Relaxed structures from a DFT study of CH2NH2 adsorbed on Al-terminated RuAl(100)

They can include metastable forms and reference structures, such as a clean host or a free molecule. Learned potentials proposed many of the starting structures, and made any amorphous part.

A slab (Al48CH4NRu36), relaxed in rev-vdW-DF2 with the first 48 atoms held:
90
Lattice="10.7907 0 0 -4.1503 9.9606 0 0 0 25" pbc="T T F"
Al 0 0 6
Al 4.15 0.83 6
Al 8.3 1.66 6
Al 1.66 2.49 6
Al 5.81 3.32 6
Al -0.83 4.15 6
Al 3.32 4.98 6
Al 7.471 5.81 6
Al 0.83 6.64 6
Al 4.98 7.471 6
Al -1.66 8.3 6
Al 2.49 9.131 6
Ru 2.075 0.415 7.496
Ru 6.225 1.245 7.496
Ru -0.415 2.075 7.496
Ru 3.735 2.905 7.496
Ru 7.886 3.735 7.496
Ru 1.245 4.565 7.496
Ru 5.395 5.395 7.496
Ru -1.245 6.225 7.496
Ru 2.905 7.056 7.496
Ru 7.055 7.886 7.496
Ru 0.415 8.716 7.496
Ru 4.565 9.546 7.496
Al 0 0 8.993
Al 4.15 0.83 8.993
Al 8.3 1.66 8.993
Al 1.66 2.49 8.993
Al 5.81 3.32 8.993
Al -0.83 4.15 8.993
Al 3.32 4.98 8.993
Al 7.471 5.81 8.993
Al 0.83 6.64 8.993
Al 4.98 7.471 8.993
Al -1.66 8.3 8.993
Al 2.49 9.131 8.993
Ru 2.075 0.415 10.489
Ru 6.225 1.245 10.489
Ru -0.415 2.075 10.489
Ru 3.735 2.905 10.489
Ru 7.886 3.735 10.489
Ru 1.245 4.565 10.489
Ru 5.395 5.395 10.489
Ru -1.245 6.225 10.489
Ru 2.905 7.056 10.489
Ru 7.055 7.886 10.489
Ru 0.415 8.716 10.489
Ru 4.565 9.546 10.489
Al 0.002 0.005 11.989
Al 4.134 0.828 11.97
Al 8.305 1.662 11.969
Al 1.655 2.484 11.976
Al 5.807 3.335 11.97
Al -0.827 4.134 11.972
Al 3.324 4.987 11.976
Al 7.466 5.809 11.969
Al 0.845 6.641 11.97
Al 4.976 7.467 11.983
Al -1.66 8.304 11.966
Al 2.494 9.127 11.968
Ru 6.21 1.257 13.507
Ru 3.732 2.907 13.527
Ru 7.884 3.737 13.526
Ru 1.248 4.563 13.526
Ru -1.23 6.214 13.511
Ru 7.048 7.895 13.502
Ru 0.416 8.715 13.518
Ru 4.578 9.543 13.512
Ru 2.048 0.406 13.555
Ru -0.414 2.047 13.555
Ru 5.392 5.415 13.556
Ru 2.927 7.061 13.559
Al 4.132 0.823 14.785
Al 8.291 1.641 14.777
Al 1.655 2.483 14.805
Al 5.809 3.332 14.792
Al -0.828 4.131 14.788
Al 3.321 4.981 14.807
Al 7.481 5.837 14.773
Al 0.842 6.645 14.79
Al -1.672 8.284 14.766
Al 2.501 9.153 14.765
Al 5.02 7.508 14.928
Al 6.619 9.93 15.025
N 5.28 8.119 16.879
C 6.305 9.257 16.95
H 4.366 8.491 17.162
H -3.555 8.812 17.337
H 5.502 7.379 17.556
H 10.11 0.025 17.702

A slab (Al48CH4NRu36), relaxed in rev-vdW-DF2 with the first 48 atoms held:
90
Lattice="10.7907 0 0 -4.1503 9.9606 0 0 0 25" pbc="T T F"
Al 0 0 6
Al 4.15 0.83 6
Al 8.3 1.66 6
Al 1.66 2.49 6
Al 5.81 3.32 6
Al -0.83 4.15 6
Al 3.32 4.98 6
Al 7.471 5.81 6
Al 0.83 6.64 6
Al 4.98 7.471 6
Al -1.66 8.3 6
Al 2.49 9.131 6
Ru 2.075 0.415 7.496
Ru 6.225 1.245 7.496
Ru -0.415 2.075 7.496
Ru 3.735 2.905 7.496
Ru 7.886 3.735 7.496
Ru 1.245 4.565 7.496
Ru 5.395 5.395 7.496
Ru -1.245 6.225 7.496
Ru 2.905 7.056 7.496
Ru 7.055 7.886 7.496
Ru 0.415 8.716 7.496
Ru 4.565 9.546 7.496
Al 0 0 8.993
Al 4.15 0.83 8.993
Al 8.3 1.66 8.993
Al 1.66 2.49 8.993
Al 5.81 3.32 8.993
Al -0.83 4.15 8.993
Al 3.32 4.98 8.993
Al 7.471 5.81 8.993
Al 0.83 6.64 8.993
Al 4.98 7.471 8.993
Al -1.66 8.3 8.993
Al 2.49 9.131 8.993
Ru 2.075 0.415 10.489
Ru 6.225 1.245 10.489
Ru -0.415 2.075 10.489
Ru 3.735 2.905 10.489
Ru 7.886 3.735 10.489
Ru 1.245 4.565 10.489
Ru 5.395 5.395 10.489
Ru -1.245 6.225 10.489
Ru 2.905 7.056 10.489
Ru 7.055 7.886 10.489
Ru 0.415 8.716 10.489
Ru 4.565 9.546 10.489
Al 0.002 0.003 11.975
Al 4.152 0.831 11.971
Al 8.307 1.662 11.971
Al 1.661 2.491 11.991
Al 5.8 3.317 11.972
Al -0.83 4.152 11.971
Al 3.317 4.976 11.973
Al 7.471 5.813 11.967
Al 0.831 6.629 11.972
Al 4.981 7.471 11.968
Al -1.661 8.308 11.971
Al 2.493 9.132 11.967
Ru 2.073 0.434 13.528
Ru 6.233 1.244 13.53
Ru -0.396 2.08 13.528
Ru 3.713 2.899 13.54
Ru 7.874 3.738 13.524
Ru 1.248 4.542 13.54
Ru 5.395 5.397 13.524
Ru -1.249 6.232 13.53
Ru 2.907 7.055 13.524
Ru 7.052 7.889 13.529
Ru 0.422 8.706 13.524
Ru 4.57 9.544 13.529
Al 0.01 0.015 14.821
Al 4.147 0.825 14.782
Al 8.326 1.668 14.784
Al 5.786 3.315 14.789
Al -0.834 4.145 14.782
Al 3.316 4.974 14.794
Al 7.468 5.814 14.794
Al 0.835 6.616 14.789
Al 4.98 7.47 14.796
Al -1.662 8.327 14.783
Al 2.494 9.13 14.794
Al 1.649 2.475 15.063
C 1.476 2.224 17.084
H 1.129 0.15 17.274
H -0.277 1.065 17.293
N 0.715 1.047 17.547
H 2.477 2.161 17.55
H 0.999 3.111 17.537
